Relaxed point defects in Mo8Na3N12 (C2/m)

Each is one defect in a periodic cell, named by the atoms that it adds and removes. Nearby atoms may have rearranged, and its site needn't be the most stable one. Unless it was free, the lattice is the bulk crystal's, which may come from another functional.

One N vacancy (Mo48N71Na18), relaxed in r2SCAN:
137
Lattice="-7.5076 4.335 0.0004 -7.5076 -4.335 0.0004 -13.348 0 22.5629" pbc="T T T"
Mo -12.502 -1.435 0.004
Mo -7.492 -1.44 0.004
Mo -12.503 1.434 0.004
Mo -7.492 1.44 0.004
N -6.66 -2.871 1.394
N -9.158 -1.46 1.386
N -4.173 -1.468 1.404
N -6.689 0 1.408
N -1.694 0 1.406
N -9.158 1.46 1.386
N -4.173 1.468 1.404
N -6.66 2.871 1.394
N -11.708 0 1.462
Mo -10.021 -2.882 2.738
Mo -12.538 -1.472 2.75
Mo -15.014 0 2.66
Mo -9.981 0 2.651
Mo -5.019 0 2.68
Mo -12.538 1.472 2.749
Mo -10.021 2.882 2.738
Mo -7.511 -1.44 2.755
Mo -7.511 1.44 2.755
N -11.692 -2.855 3.936
N -14.16 -1.424 3.93
N -9.217 -1.405 3.918
N -16.682 0 3.925
N -6.674 0 3.942
N -14.16 1.424 3.93
N -9.217 1.405 3.918
N -11.692 2.855 3.936
Na -8.35 -2.894 5.639
Na -3.344 0 5.639
Na -8.35 2.894 5.639
Na -10.829 -1.472 5.686
Na -5.847 -1.435 5.656
Na -13.395 0 5.689
Na -8.339 0 5.655
Na -5.847 1.435 5.656
Na -10.829 1.471 5.686
N -10.008 -2.901 7.359
N -12.512 -1.437 7.353
N -7.509 -1.44 7.356
N -15.034 0 7.361
N -10.023 0 7.353
N -5.016 0 7.358
N -12.512 1.437 7.353
N -7.509 1.44 7.356
N -10.008 2.901 7.359
Mo -11.682 -2.89 8.54
Mo -14.186 -1.445 8.541
Mo -9.179 -1.446 8.54
Mo -14.186 1.445 8.541
Mo -9.179 1.446 8.54
Mo -11.682 2.89 8.54
Mo -16.688 0 8.626
Mo -11.682 0 8.622
Mo -6.677 0 8.62
N -15.03 -2.871 9.885
N -17.533 -1.467 9.888
N -12.528 -1.465 9.884
N -20.002 0 9.887
N -14.994 0 9.888
N -9.99 0 9.884
N -17.533 1.467 9.888
N -12.528 1.465 9.884
N -15.03 2.87 9.885
Mo -11.683 -2.891 11.283
Mo -14.182 -1.446 11.283
Mo -9.177 -1.442 11.283
Mo -14.182 1.446 11.283
Mo -9.177 1.442 11.283
Mo -11.683 2.891 11.283
N -13.337 -2.87 12.681
N -15.839 -1.466 12.679
N -10.834 -1.466 12.679
N -18.377 0 12.679
N -13.372 0 12.679
N -8.366 0 12.68
N -15.839 1.466 12.679
N -10.834 1.466 12.679
N -13.337 2.87 12.681
Mo -21.69 0 13.948
Mo -16.684 0 13.943
Mo -11.679 0 13.945
Mo -16.684 -2.89 14.028
Mo -19.187 -1.445 14.028
Mo -14.182 -1.445 14.028
Mo -19.187 1.445 14.028
Mo -14.182 1.445 14.028
Mo -16.684 2.89 14.028
N -18.357 -2.897 15.207
N -20.859 -1.438 15.208
N -15.854 -1.438 15.207
N -23.35 0 15.207
N -18.344 0 15.206
N -13.339 0 15.206
N -20.859 1.438 15.208
N -15.854 1.438 15.207
N -18.357 2.897 15.207
Na -22.521 -1.439 16.925
Na -17.516 -1.44 16.923
Na -12.511 -1.44 16.925
Na -20.018 0 16.925
Na -15.013 0 16.924
Na -22.521 1.439 16.925
Na -17.516 1.44 16.923
Na -12.511 1.44 16.925
Na -17.518 4.335 16.924
N -16.676 -2.898 18.639
N -19.179 -1.439 18.64
N -14.173 -1.438 18.642
N -21.692 0 18.642
N -16.689 0 18.64
N -11.686 0 18.643
N -19.179 1.439 18.64
N -14.173 1.438 18.642
N -16.676 2.898 18.639
Mo -18.349 -2.889 19.82
Mo -20.851 -1.445 19.825
Mo -15.847 -1.447 19.817
Mo -20.851 1.445 19.825
Mo -15.847 1.447 19.817
Mo -18.349 2.889 19.82
Mo -23.351 0 19.904
Mo -18.348 0 19.903
Mo -13.346 0 19.908
N -21.7 -2.866 21.174
N -24.2 -1.464 21.169
N -19.191 -1.468 21.171
N -26.666 0 21.17
N -21.659 0 21.169
N -16.658 0 21.168
N -24.2 1.464 21.169
N -19.191 1.468 21.171
N -21.7 2.866 21.174
Mo -15.855 -1.438 22.556
Mo -15.854 1.438 22.556
